Relaxed structures: amorphous SiO2/HfO2 with an oxide layer of 75% Ag and 25% Li

Each slab has the added oxide between SiO2 below and HfO2 above. Learned potentials melted, quenched and relaxed it. DFT then relaxed only its middle, for up to 12 steps.

A slab (Ag6Hf24Li2O100Si24), relaxed in r2SCAN:
156
Lattice="10.5 0 0 0 10.5 0 0 0 28" pbc="T T F"
O 3.771 7.743 5.09
O 9.585 5.311 5.193
O 9.465 2.635 5.316
O 9.933 0.17 5.368
O 1.26 6.575 5.367
O 5.697 9.625 5.37
O 1.648 9.165 5.468
O 7.476 1.032 5.731
O 9.752 8.157 5.746
Si 2.315 7.725 5.786
Si 10.224 6.617 5.931
O 6.062 6.858 5.861
Si 5.131 8.196 5.877
Si 9.016 1.282 6.084
O 4.958 1.707 6.067
Si 9.757 3.975 6.121
Si 0.182 9.459 6.084
Si 6.038 0.501 6.193
O 5.662 4.224 6.435
O 0.708 3.971 6.838
Si 4.71 3.021 7.005
O 3.136 3.356 7.033
Si 5.891 5.716 7.035
O 8.655 4.036 7.31
O 2.402 7.455 7.396
O 4.741 8.423 7.447
O 9.818 6.382 7.503
O 9.345 1.273 7.705
O 0.458 9.829 7.66
O 6.136 0.165 7.753
Si 1.774 3.389 7.904
O 4.539 5.926 7.926
O 7.151 5.95 8.024
Si 8.667 5.42 8.144
Si 3.788 7.325 8.203
O 1.317 1.88 8.335
Si 0.189 0.711 8.493
O 5.104 2.772 8.549
O 1.96 4.308 9.177
Si 5.75 10.412 9.312
O 4.118 10.218 9.565
O 9.193 5.495 9.685
O 3.489 7.69 9.725
O 10.371 8.069 9.944
O 6.447 9.05 9.921
O 0.075 0.281 10.049
O 6.198 1.21 10.208
Si 5.237 2.567 10.157
Si 10.104 6.551 10.527
Si 3.521 9.077 10.57
O 5.927 3.975 10.651
Si 2.079 4.749 10.738
Li 2.117 1.968 10.802
Si 0.37 9.349 10.811
O 1.083 6.029 10.874
O 3.883 2.316 10.951
O 3.591 5.268 11.004
O 5.935 6.617 11.081
O 1.996 9.398 11.078
Si 6.105 8.218 11.308
Si 5.172 5.201 11.399
O 1.499 3.572 11.66
O 4.638 8.846 11.744
O 9.289 6.76 11.914
O 9.957 9.313 12.173
O 7.389 8.544 12.293
Si 8.93 8.11 12.734
Ag 0.004 4.38 13.048
O 5.207 4.863 12.98
Ag 3.354 2.969 13.144
Ag 7.959 0.603 13.227
O 7.136 2.672 13.711
Ag 5.374 1.41 14.063
O 5.264 7.261 14.11
O 9.144 7.922 14.294
Si 5.051 5.711 14.36
O 9.218 5.143 14.627
O 3.844 0.024 14.738
O 1.792 3.463 14.816
Ag 6.312 8.933 14.79
O 3.519 5.552 14.909
O 9.77 2.344 15.065
Hf 8.002 3.6 15.125
Li 3.79 7.803 15.291
O 6.167 5.022 15.401
O 7.136 0.224 15.456
Si 0.732 2.59 15.671
Ag 9.44 10.407 15.716
Hf 9.414 6.701 15.948
O 1.412 1.229 16.315
Hf 2.183 4.965 16.265
Hf 3.321 0.331 16.491
O 0.863 6.417 16.509
O 7.622 7.438 16.717
O 7.549 2.549 16.804
O 4.612 1.951 16.883
O 4.643 7.054 16.899
O 9.856 8.553 16.938
O 0.738 3.469 17.075
O 2.662 8.989 17.097
Hf 6.497 0.794 17.221
O 8.358 5.031 17.216
Hf 6.297 6.021 17.239
O 3.398 4.568 17.701
O 4.923 10.024 17.673
O 7.844 10.275 18.206
Hf 0.94 8.42 18.284
Hf 0.869 1.777 18.436
Hf 4.274 8.264 18.401
O 0.705 10.35 18.443
Hf 4.468 3.154 18.515
Hf 7.915 3.492 18.534
O 6.085 4.535 18.549
Hf 8.146 8.418 18.464
O 6.258 7.443 18.93
O 2.786 1.979 18.984
O 6.296 2.064 18.999
O 9.534 2.265 18.995
O 2.604 7.382 19.057
O 9.764 7.384 19.083
O 0.939 3.318 20.656
O 4.445 3.317 20.65
O 7.943 3.319 20.653
O 0.944 8.569 20.666
O 4.446 8.57 20.667
O 7.947 8.572 20.668
O 4.445 6.044 20.85
O 0.943 0.791 20.854
O 4.444 0.79 20.853
O 7.944 0.791 20.861
O 0.945 6.043 20.854
O 7.944 6.046 20.855
Hf 2.694 1.908 21.137
Hf 6.194 1.906 21.138
Hf 9.693 1.909 21.142
Hf 2.695 7.16 21.147
Hf 6.194 7.161 21.147
Hf 9.695 7.162 21.148
Hf 0.944 4.572 22.241
Hf 4.444 4.571 22.235
Hf 7.942 4.57 22.239
Hf 0.944 9.825 22.249
Hf 4.443 9.825 22.25
Hf 7.944 9.823 22.253
O 2.695 3.279 22.606
O 6.192 3.277 22.607
O 9.69 3.279 22.614
O 2.694 8.531 22.62
O 6.195 8.529 22.622
O 9.697 8.531 22.624
O 2.694 0.475 22.671
O 6.19 0.472 22.674
O 9.695 0.474 22.675
O 2.696 5.719 22.668
O 6.191 5.718 22.668
O 9.693 5.719 22.668

A slab (Ag6Hf24Li2O100Si24), relaxed in r2SCAN:
156
Lattice="10.5 0 0 0 10.5 0 0 0 28" pbc="T T F"
O 0.125 0.099 5.095
O 0.422 7.996 5.152
O 2.744 9.601 5.301
O 8.546 9.056 5.398
O 8.246 1.367 5.519
Si 1.164 9.407 5.56
O 7.656 3.997 5.703
O 8.871 6.288 5.662
Si 9.131 0.048 5.801
Si 9.46 7.758 5.882
O 6.388 6.367 6.238
O 4.395 0.877 6.251
O 4.925 8.612 6.316
Si 7.702 5.45 6.438
Si 7.792 2.586 6.509
Si 3.871 9.848 6.486
O 3.899 6.18 6.959
Si 5.206 7.167 6.999
O 3.931 3.467 7.063
O 6.352 2.299 7.162
O 1.158 9.436 7.172
Si 4.771 2.083 7.294
O 9.299 10.493 7.431
O 9.624 7.905 7.518
O 8.867 2.793 7.72
Si 3.706 4.853 7.894
O 7.91 5.144 8.043
Si 10.282 9.322 7.978
O 3.472 9.816 8.074
O 2.251 5.004 8.593
O 5.641 7.363 8.564
O 4.45 1.598 8.808
Si 8.786 3.986 8.831
O 10.257 4.518 9.085
O 4.753 5.086 9.21
Si 3.463 0.391 9.304
O 0.083 9.036 9.531
O 2.067 1.135 9.757
Si 1.171 4.837 9.75
Si 5.348 6.492 9.87
O 8.082 3.518 10.208
O 1.072 6.323 10.345
O 10.087 1.9 10.416
O 3.932 9.966 10.541
Si 0.442 7.804 10.565
O 6.779 6.458 10.673
Si 1.15 1.99 10.797
O 1.559 3.59 10.764
O 4.216 7.281 10.777
O 9.469 7.369 11.138
O 7.721 1.055 11.187
Si 8.7 2.356 11.18
O 1.786 8.497 11.227
Si 3.422 8.612 11.292
O 7.415 8.932 11.386
Si 7.863 7.371 11.52
Si 7.954 10.257 12.146
O 1.253 1.329 12.313
O 9.613 10.155 12.342
O 8.937 2.821 12.706
O 3.734 8.948 12.865
O 7.768 6.835 13.037
Si 0.378 0.237 13.158
Ag 8.556 4.834 13.397
O 7.317 10.459 13.602
O 2.264 7.024 13.81
O 1.261 9.545 13.76
Li 8.045 1.688 14.027
Si 2.576 8.557 13.989
Li 3.271 5.319 14.256
O 10.261 0.962 14.548
Ag 8.562 8.033 14.493
Ag 5.413 9.802 14.464
O 4.896 3.755 14.647
Ag 0.267 6.382 14.598
Ag 0.278 3.531 14.786
Ag 4.326 1.734 15.425
O 7.13 2.404 15.423
Si 6.27 3.812 15.449
O 1.868 4.938 15.424
O 7.214 5.13 15.434
O 3.179 9.039 15.415
Si 10.094 0.169 15.977
O 9.204 9.323 15.999
O 1.025 0.12 16.81
O 9.272 1.031 17.081
O 6.067 3.76 17.139
O 1.051 7.257 17.091
O 6.601 0.126 17.227
O 3.654 0.423 17.216
O 0.889 3.397 17.245
O 6.281 7.256 17.178
Hf 2.158 5.366 17.306
O 3.527 7.024 17.274
O 8.797 7.102 17.322
Hf 2.393 8.786 17.334
O 3.419 3.604 17.356
O 8.653 3.759 17.391
Hf 7.458 2.045 17.489
Hf 7.503 5.514 17.518
Hf 7.492 8.808 17.546
Hf 2.26 1.95 17.714
Hf 10.231 7.188 18.727
Hf 4.999 0.185 18.766
Hf 10.08 3.664 18.791
Hf 4.804 3.756 18.826
O 0.755 5.407 18.821
Hf 4.883 7.149 18.762
Hf 10.174 0.207 18.888
O 6.002 1.984 18.929
O 0.818 9.025 18.862
O 6.051 5.444 18.981
O 6.048 8.918 19.03
O 0.846 1.795 19.146
O 3.526 8.972 19.077
O 8.753 9.06 19.137
O 3.509 5.409 19.246
O 3.511 1.941 19.302
O 8.721 1.909 19.277
O 8.783 5.459 19.269
O 4.649 0.194 20.9
O 9.901 0.195 20.912
O 4.649 3.701 20.905
O 9.9 3.698 20.913
O 4.648 7.194 20.902
O 9.901 7.192 20.912
O 2.122 0.194 21.098
O 7.373 0.195 21.102
O 2.119 3.698 21.093
O 7.374 3.696 21.102
O 2.118 7.191 21.099
O 7.373 7.196 21.105
Hf 3.238 1.947 21.38
Hf 8.491 1.945 21.393
Hf 3.239 5.445 21.385
Hf 8.491 5.447 21.396
Hf 3.236 8.943 21.382
Hf 8.489 8.946 21.394
Hf 0.656 0.194 22.493
Hf 5.899 0.194 22.487
Hf 0.657 3.694 22.494
Hf 5.903 3.696 22.49
Hf 0.654 7.192 22.497
Hf 5.898 7.195 22.491
O 1.803 1.947 22.91
O 4.606 1.946 22.854
O 7.047 1.945 22.914
O 9.86 1.945 22.867
O 1.803 5.44 22.916
O 7.046 5.444 22.918
O 4.604 5.454 22.863
O 9.858 5.451 22.873
O 1.804 8.942 22.915
O 4.606 8.947 22.855
O 7.047 8.946 22.918
O 9.862 8.947 22.866

A slab (Ag6Hf24Li2O100Si24), relaxed in r2SCAN:
156
Lattice="10.5 0 0 0 10.5 0 0 0 28" pbc="T T F"
O 7.008 1.477 5.143
O 7.602 4.289 5.176
O 7.91 9.407 5.229
O 3.692 1.853 5.344
O 3.615 4.779 5.444
O 8.846 6.849 5.402
O 2.352 7.379 5.519
O 5.194 10.15 5.547
O 0.074 8.82 5.752
O 2.514 9.981 5.846
Si 6.789 10.482 5.788
Si 7.038 2.917 5.913
Si 7.943 5.652 6.049
Si 9.007 8.393 5.955
Si 3.836 0.393 6.097
Si 3.943 3.288 6.098
Si 1.629 8.667 6.24
Si 2.973 6.073 6.266
O 6.534 6.389 6.361
O 5.534 3.272 6.454
O 1.665 5.462 7.018
O 8.116 2.613 7.079
O 2.869 3.189 7.328
O 4.109 6.675 7.272
O 8.678 5.124 7.413
O 6.96 10.434 7.408
O 0.127 3.354 7.631
O 8.649 8.45 7.553
O 3.984 0.674 7.703
Si 5.672 6.67 7.692
Si 1.584 4.051 7.796
Si 9.042 3.619 7.927
O 1.655 8.47 7.866
Si 7.398 9.168 8.329
O 6.181 8.06 8.388
O 5.913 5.393 8.66
Si 4.228 1.508 9.117
O 5.156 2.869 9.184
O 1.813 4.074 9.411
Si 1.572 7.994 9.402
O 8.886 3.337 9.453
Li 4.518 9.086 9.543
O 0.986 6.471 9.702
O 2.764 1.694 9.785
O 7.688 9.662 9.804
Si 5.649 4.307 9.88
O 4.93 0.406 10.115
O 2.986 8.317 10.054
O 0.228 8.608 10.209
Si 1.851 2.859 10.473
O 8.896 6.273 10.578
O 6.978 4.396 10.743
Si 10.307 7.04 10.734
O 0.408 2.206 10.76
Si 9.368 2.72 10.861
O 8.47 1.409 11.024
O 4.478 4.601 11.017
Si 7.954 10.414 11.224
Si 8.136 5.184 11.641
Ag 3.502 6.566 11.574
Ag 1.857 10.029 11.653
Si 5.084 0.625 11.786
O 2.486 3.263 11.892
O 9.203 3.932 11.897
O 9.004 9.505 12.018
O 6.567 0.041 12.056
O 4.91 2.21 12.074
Si 4.037 3.577 12.304
O 0.199 6.893 12.284
O 4.047 10.198 12.558
O 7.563 5.848 12.92
O 2.474 8.016 12.978
Si 1.013 7.574 13.512
Si 9.264 9.663 13.631
O 4.101 4.202 13.744
O 0.278 9.035 13.855
O 9.06 0.674 14.121
Hf 4.177 8.659 14.087
O 4.741 6.84 14.391
O 8.116 8.916 14.457
O 1.059 6.549 14.71
Ag 8.334 6.674 14.738
O 5.648 9.597 15.095
Ag 1.52 0.1 15.31
Hf 7.439 0.144 15.44
O 6.375 1.806 15.402
Hf 4.292 5.251 15.508
O 3.17 8.998 15.688
Ag 7.964 4.422 16.259
O 5.873 4.462 16.389
O 9.578 7.544 16.498
O 3.551 3.556 16.622
O 10.056 4.5 16.616
O 2.836 6.067 16.734
Hf 0.643 6.26 16.652
O 8.924 0.235 16.86
Hf 5.292 2.432 16.911
O 3.882 0.864 17.029
Hf 4.766 9.492 16.989
O 6.529 10.305 17.438
O 1.122 0.026 17.516
Hf 10.158 9.166 17.535
O 4.965 7.599 17.564
O 1.226 7.851 17.877
O 6.64 2.332 18.354
O 1.389 2.611 18.53
Hf 10.131 3.979 18.543
Hf 2.831 4.067 18.45
O 1.205 5.27 18.507
Ag 7.138 6.846 18.481
Hf 3.124 7.346 18.452
Hf 7.924 0.751 18.623
Hf 2.529 0.868 18.587
O 3.582 9.398 18.878
O 9.213 2.229 19.089
O 3.945 2.409 19.077
O 9.044 5.546 19.071
O 3.958 5.644 19.148
O 9.062 9.444 19.111
Li 6.563 3.873 19.401
O 2.594 0.532 20.727
O 7.843 0.515 20.727
O 2.594 4.026 20.721
O 7.844 4.016 20.721
O 2.594 7.535 20.724
O 7.844 7.519 20.725
O 5.123 0.524 20.92
O 10.373 0.526 20.923
O 5.123 4.023 20.917
O 10.373 4.023 20.923
O 5.123 7.527 20.919
O 10.371 7.528 20.924
Hf 4.008 2.274 21.206
Hf 9.259 2.273 21.208
Hf 4.011 5.775 21.202
Hf 9.261 5.772 21.208
Hf 4.006 9.276 21.209
Hf 9.257 9.275 21.211
Hf 1.344 0.528 22.314
Hf 6.593 0.518 22.311
Hf 1.348 4.026 22.309
Hf 6.596 4.018 22.307
Hf 1.346 7.529 22.311
Hf 6.594 7.519 22.31
O 0.198 2.278 22.739
O 2.641 2.281 22.683
O 5.447 2.272 22.734
O 7.888 2.267 22.679
O 0.203 5.778 22.734
O 2.644 5.779 22.675
O 5.45 5.772 22.731
O 7.893 5.763 22.68
O 0.196 9.28 22.74
O 2.639 9.28 22.684
O 5.446 9.271 22.737
O 7.888 9.264 22.685

A slab (Ag6Hf24Li2O100Si24), relaxed in r2SCAN:
156
Lattice="10.5 0 0 0 10.5 0 0 0 28" pbc="T T F"
O 0.666 5.363 5.185
O 9.705 2.914 5.267
O 4.953 0.424 5.625
O 2.442 7.147 5.554
O 10.183 0.298 5.694
O 7.594 1.298 5.705
O 0.193 8.203 5.791
O 2.316 9.972 5.792
Si 9.18 1.547 6.043
Si 10.303 4.247 6
O 4.221 5.457 6.033
Si 0.956 6.766 6.008
O 5.508 2.968 6.161
Si 6.073 1.426 6.307
O 6.653 5.391 6.298
O 4.506 8.368 6.253
Si 0.749 9.684 6.257
Si 3.874 9.891 6.328
O 9.153 5.271 6.459
Si 3.725 6.947 6.49
Si 5.353 4.503 6.678
O 0.578 3.699 7.322
Si 7.882 5.614 7.304
O 9.308 1.839 7.642
O 0.909 6.389 7.607
O 6.154 0.969 7.873
O 0.769 9.697 7.89
O 3.804 10.355 7.892
O 7.91 7.113 7.954
O 3.369 6.848 8.087
O 5.13 4.514 8.299
Si 10.492 2.656 8.417
O 7.689 4.542 8.525
Si 4.909 0.551 8.842
O 1.204 1.643 8.795
Si 2.011 6.292 8.793
Si 1.023 0.076 9.267
Si 6.322 4.57 9.416
O 4.253 1.883 9.482
O 2.173 4.825 9.462
O 9.915 3.589 9.581
Si 7.659 7.098 9.608
O 1.581 7.262 10.013
O 10.086 0.015 10.083
O 6.458 6.056 10.061
O 7.168 8.519 10.124
O 5.355 10.181 10.108
O 2.247 10.237 10.305
O 9.05 6.755 10.355
O 6.144 3.366 10.503
Si 4.732 2.588 10.861
Si 2.309 4.343 11.004
Si 6.541 9.577 11.138
Si 10.05 3.491 11.177
O 3.76 3.781 11.29
Si 9.373 0.55 11.434
O 1.16 3.281 11.421
O 9.229 2.159 11.534
Si 1.745 7.136 11.619
O 7.83 10.496 11.588
Hf 3.536 9.959 11.838
O 9.635 4.844 11.946
Si 9.349 6.478 11.94
O 4.575 1.446 12.01
O 2.173 5.608 12.009
O 2.88 8.122 12.127
O 0.279 7.276 12.329
O 5.479 9.293 12.317
O 10.389 0.193 12.654
O 8.226 6.971 12.914
O 2.366 10.268 13.551
Si 0.971 0.632 13.81
Ag 5.672 1.15 13.8
O 1.454 2.127 14.028
O 8.575 3.061 13.983
Ag 1.088 4.296 13.998
Ag 0.686 7.447 14.843
Ag 8.331 7.736 14.824
Si 8.537 4.308 15.022
O 10.467 0.295 15.12
O 9.87 5.267 15.077
O 7.119 0.555 15.174
O 7.094 4.964 15.207
Ag 3.753 9.631 15.199
Hf 8.798 1.565 15.31
Ag 3.216 2.04 15.485
O 8.881 3.352 16.403
O 1.43 8.843 16.711
O 5.165 9.132 16.723
O 1.62 3.711 16.792
O 4.807 3.775 16.778
O 1.547 6.213 16.762
O 4.814 6.356 16.778
O 8.508 8.649 16.777
Hf 6.465 5.144 17.142
Hf 10.285 9.941 17.126
Hf 6.889 10.133 17.094
O 8.737 0.803 17.178
Hf 10.345 4.979 17.227
Hf 3.227 5.116 17.259
O 8.451 5.782 17.294
O 3.359 1.529 17.787
Li 2.635 10.354 17.753
O 0.862 0.799 17.978
O 6.274 1.183 18.04
Hf 4.902 7.822 18.334
Hf 1.596 2.523 18.436
Hf 4.988 2.545 18.427
Hf 1.556 7.64 18.407
Hf 8.463 7.431 18.493
Li 8.355 2.504 18.553
O 10.361 6.472 18.641
O 6.561 6.612 18.59
O 6.616 3.857 18.747
O 3.237 6.505 18.703
O 10.374 3.683 18.794
O 6.81 9.053 18.84
O 3.232 3.865 18.914
O 3.207 9.015 18.875
O 10.195 8.953 18.863
O 1.485 2.613 20.538
O 4.988 2.61 20.533
O 8.487 2.615 20.533
O 1.494 7.864 20.52
O 4.988 7.862 20.531
O 8.487 7.864 20.524
O 1.493 5.138 20.722
O 4.991 5.138 20.723
O 8.491 5.142 20.721
O 1.491 10.393 20.717
O 4.992 10.389 20.73
O 8.489 10.392 20.724
Hf 3.241 4.023 21.017
Hf 6.741 4.024 21.012
Hf 10.24 4.026 21.018
Hf 3.24 9.275 21.009
Hf 6.741 9.276 21.014
Hf 10.241 9.279 21.003
Hf 1.49 1.358 22.118
Hf 4.991 1.361 22.119
Hf 8.491 1.363 22.117
Hf 1.494 6.615 22.106
Hf 4.992 6.609 22.114
Hf 8.492 6.614 22.109
O 3.237 0.212 22.537
O 6.743 0.213 22.545
O 10.243 0.215 22.534
O 3.24 2.655 22.493
O 6.738 2.655 22.488
O 10.234 2.659 22.495
O 3.243 5.465 22.538
O 6.742 5.463 22.537
O 10.242 5.469 22.536
O 3.235 7.907 22.484
O 6.744 7.904 22.486
O 10.242 7.91 22.474

A slab (Ag6Hf24Li2O100Si24), relaxed in r2SCAN:
156
Lattice="10.5 0 0 0 10.5 0 0 0 29" pbc="T T F"
O 6.724 8.22 5.438
O 9.567 7.525 5.459
O 1.742 6.793 5.915
O 4.538 7.1 5.959
Si 8.147 7.855 6.227
Si 0.199 6.823 6.437
Si 5.357 8.448 6.376
O 7.968 3.675 6.607
O 10.166 5.298 6.687
Si 3.17 6.574 6.687
O 4.016 9.436 6.718
O 6.979 1.038 6.9
O 5.403 3.307 6.888
O 3.407 5.007 6.939
O 8.493 9.266 7.009
O 7.877 6.436 7.072
Si 6.842 2.643 7.236
Si 8.683 5.002 7.293
O 6.141 8.973 7.733
Si 7.304 10.127 7.721
O 0.11 7.643 7.839
Si 4.506 4.257 7.854
O 3.148 7.397 8.092
Si 3.329 9.028 8.166
O 1.824 9.548 8.416
O 6.963 2.756 8.845
O 5.345 5.358 8.768
O 3.683 3.305 8.865
O 8.854 4.557 8.866
Si 0.592 8.653 9.003
O 7.638 0.006 9.247
O 9.391 1.949 9.493
O 4.172 9.455 9.482
O 10.077 9.801 9.486
Si 8.344 3.193 9.617
O 1.631 5.139 9.585
Si 9.056 0.429 9.959
Si 2.865 4.107 10.075
O 1.008 7.641 10.239
Si 5.318 5.757 10.344
Si 0.622 6.073 10.537
O 9.486 6.16 10.59
O 4.965 7.283 10.552
O 4.048 4.892 10.895
O 6.83 5.537 10.911
Si 4.522 8.78 10.907
O 2.142 3.148 11.165
O 8.268 3.242 11.268
Si 8.146 6.31 11.531
O 5.782 9.548 11.545
O 9.149 0.727 11.565
O 7.883 7.93 11.595
O 0.915 5.372 11.987
O 3.306 8.745 11.976
Si 9.091 2.211 12.271
Si 1.355 3.848 12.412
Si 6.8 8.746 12.545
O 0.018 2.918 12.668
O 8.418 5.805 13.032
O 7.582 9.931 13.307
Ag 9.97 7.576 13.376
Si 2.815 8.324 13.46
O 6.039 7.806 13.55
O 1.233 8.922 13.571
O 8.202 1.977 13.654
Ag 6.715 3.924 13.701
O 2.335 4.093 13.68
O 4.904 5.016 13.697
O 2.729 6.693 13.665
Si 3.422 5.272 14.167
O 9.802 0.093 14.385
Si 8.235 0.427 14.373
Ag 9.623 5.077 14.527
O 1.834 0.873 14.642
Si 0.857 10.14 14.681
O 3.515 8.872 14.776
Ag 5.408 9.763 15.112
Ag 5.979 6.727 15.363
Ag 1.171 2.626 15.498
O 7.404 0.269 15.757
O 3.44 5.376 15.824
Li 2.723 7.573 15.928
O 0.472 4.559 15.974
O 0.707 9.369 16.1
O 5.704 6.292 17.633
O 2.766 8.377 17.574
O 9.136 0.998 17.733
O 5.63 3.77 17.702
Hf 4 5.073 17.711
O 5.621 8.972 17.658
O 8.932 8.981 17.671
O 2.094 0.601 17.837
O 5.467 0.959 17.774
O 8.884 3.718 17.76
Hf 0.051 4.977 17.789
O 8.937 6.252 17.76
Hf 0.158 10.114 17.815
Hf 7.314 10.254 17.866
O 2.017 5.738 18.05
Hf 3.894 10.01 18.117
Hf 7.29 4.898 18.215
O 3.435 3.433 18.915
O 0.571 3.423 19.078
Hf 5.511 2.33 19.19
Hf 9.053 2.311 19.235
Hf 2.154 7.468 19.216
Hf 9.063 7.646 19.232
O 0.446 8.665 19.199
Hf 2.027 1.97 19.277
Hf 5.635 7.653 19.267
O 7.318 8.77 19.509
O 7.319 0.993 19.6
O 7.257 3.477 19.632
O 3.925 6.152 19.638
O 0.252 0.941 19.742
Li 2.001 4.658 19.696
O 0.27 6.184 19.749
O 3.913 8.781 19.707
O 3.842 0.973 19.755
O 7.285 6.226 19.754
O 2.066 2.128 21.391
O 5.577 2.13 21.388
O 9.071 2.135 21.388
O 2.074 7.378 21.383
O 5.569 7.38 21.386
O 9.07 7.383 21.383
O 2.072 4.848 21.579
O 5.57 4.851 21.576
O 9.071 4.856 21.583
O 2.069 10.101 21.58
O 5.57 10.102 21.585
O 9.069 10.106 21.579
Hf 0.319 0.721 21.872
Hf 3.82 0.715 21.871
Hf 7.32 0.721 21.873
Hf 0.322 5.967 21.866
Hf 3.821 5.967 21.866
Hf 7.32 5.969 21.866
Hf 2.07 3.382 22.974
Hf 5.571 3.383 22.97
Hf 9.07 3.383 22.974
Hf 2.069 8.628 22.969
Hf 5.569 8.63 22.972
Hf 9.069 8.633 22.968
O 0.317 2.087 23.349
O 3.822 2.086 23.34
O 7.324 2.088 23.348
O 0.322 7.337 23.337
O 3.82 7.334 23.341
O 7.319 7.337 23.34
O 0.321 4.53 23.397
O 3.821 4.528 23.396
O 7.318 4.531 23.395
O 0.318 9.778 23.396
O 3.817 9.777 23.399
O 7.32 9.779 23.398

A slab (Ag6Hf24Li2O100Si24), relaxed in r2SCAN:
156
Lattice="10.5 0 0 0 10.5 0 0 0 28" pbc="T T F"
O 8.241 4.316 5.146
O 5.349 4.508 5.278
O 0.232 5.026 5.265
O 10.277 2.437 5.667
O 2.716 5.594 5.679
O 0.695 7.567 5.736
Si 9.689 3.949 5.851
O 0.072 10.287 5.914
Si 6.854 4.629 5.961
O 8.18 1.117 6.108
Si 1.188 6.043 6.083
O 2.595 9.152 6.094
Si 3.985 4.705 6.204
O 5.634 1.477 6.327
O 3.477 3.138 6.443
Si 0.996 9.025 6.402
Si 9.772 1.103 6.466
O 6.851 6.189 6.47
O 5.046 8.304 6.907
Si 7.044 1.832 7.022
Si 4.295 1.884 7.14
O 6.988 3.467 7.112
Si 3.743 9.258 7.244
Si 5.669 6.847 7.41
O 3.729 0.395 7.457
O 9.613 4.097 7.479
O 4.532 5.652 7.455
O 0.929 5.877 7.694
O 0.747 9.041 8.013
O 9.845 1.242 8.117
O 7.288 1.22 8.519
O 4.702 2.615 8.524
Si 10.188 5.199 8.517
O 3.22 8.6 8.637
O 8.946 6.193 8.802
O 6.398 7.083 8.835
Si 8.704 1.478 9.292
Si 1.743 8.838 9.269
Si 7.577 6.294 9.619
O 0.27 4.565 9.892
O 6.927 4.861 9.91
Si 4.269 2.869 10.045
O 8.492 2.936 9.983
O 3.114 3.97 10.235
O 1.321 7.617 10.207
O 1.803 10.173 10.16
O 1.293 2.302 10.323
O 8.794 0.447 10.575
O 3.751 1.438 10.703
Si 2.152 1.065 10.838
O 5.569 3.211 10.933
Si 7.269 3.568 10.946
Si 1.476 3.956 10.86
O 7.952 7.016 11.021
Ag 4.431 5.798 11.171
O 1.832 5.426 11.621
Si 1.613 7.004 11.663
Li 5.426 1.657 12.019
O 7.311 2.159 12.021
Si 8.393 0.961 12.072
O 7.828 4.599 12.199
O 3.046 7.546 12.264
Si 7.596 6.247 12.393
O 1.841 0.899 12.468
O 1.053 3.417 12.512
O 0.354 7.37 12.571
Ag 4.212 9.149 12.575
O 6.034 6.456 12.675
O 9.732 1.53 12.77
Si 0.743 1.918 13.086
O 7.712 10.401 13.086
O 5.107 0.365 13.275
O 8.57 6.78 13.607
Ag 9.239 4.019 13.953
Si 10.137 7.153 14.008
Si 6.477 0.162 14.15
Li 1.604 4.07 14.443
Ag 3.101 0.133 14.6
Ag 5.778 7.077 14.585
Ag 2.844 7.582 14.576
O 0.95 2.114 14.661
O 0.23 5.787 14.755
O 10.46 8.521 14.82
O 6.602 1.46 15.113
O 6.377 9.337 15.075
O 1.815 0.183 16.448
O 1.761 3.866 16.484
O 1.744 7.253 16.523
O 9.769 0.309 16.604
O 9.746 3.694 16.58
O 4.477 3.818 16.604
O 6.98 3.879 16.627
O 4.421 7.21 16.596
O 4.687 0.252 16.735
Hf 0.585 2.004 16.716
O 6.91 7.121 16.666
Hf 0.453 8.986 16.75
Hf 5.738 2.165 16.783
O 9.713 7.205 16.84
Hf 0.481 5.516 16.886
Hf 5.685 8.878 16.896
Hf 5.808 5.46 17.14
O 7.254 1.811 18.049
Hf 3.136 0.24 18.118
Hf 8.416 3.727 18.111
Hf 3.074 3.769 18.103
O 7.267 9.205 18.06
Hf 8.583 0.283 18.208
O 1.974 1.988 18.218
Hf 3.023 7.277 18.161
Hf 8.327 7.258 18.181
O 1.957 9.018 18.328
O 1.939 5.529 18.384
O 7.219 5.479 18.544
O 9.783 2.029 18.59
O 4.491 2.066 18.572
O 9.724 5.402 18.585
O 4.468 5.507 18.633
O 4.479 8.95 18.605
O 9.759 9.029 18.592
O 3.338 0.249 20.271
O 8.588 0.251 20.273
O 8.589 3.749 20.273
O 3.34 3.755 20.273
O 3.339 7.25 20.272
O 8.588 7.253 20.272
O 0.615 0.249 20.469
O 5.868 0.251 20.469
O 0.619 3.75 20.469
O 5.868 3.75 20.47
O 0.617 7.246 20.469
O 5.867 7.252 20.468
Hf 4.756 2 20.753
Hf 10.004 2 20.755
Hf 4.754 5.501 20.756
Hf 10.004 5.498 20.756
Hf 4.754 9.001 20.754
Hf 10.003 8.997 20.755
Hf 2.09 0.248 21.856
Hf 7.342 0.25 21.86
Hf 2.092 3.749 21.859
Hf 7.341 3.75 21.859
Hf 2.091 7.247 21.859
Hf 7.34 7.25 21.858
O 3.388 2.002 22.224
O 8.638 2.003 22.23
O 3.388 5.503 22.231
O 8.635 5.501 22.227
O 3.388 9 22.229
O 8.639 9 22.231
O 0.946 2 22.282
O 6.196 2 22.284
O 0.945 5.498 22.285
O 6.194 5.502 22.283
O 0.947 8.998 22.279
O 6.197 9.003 22.282
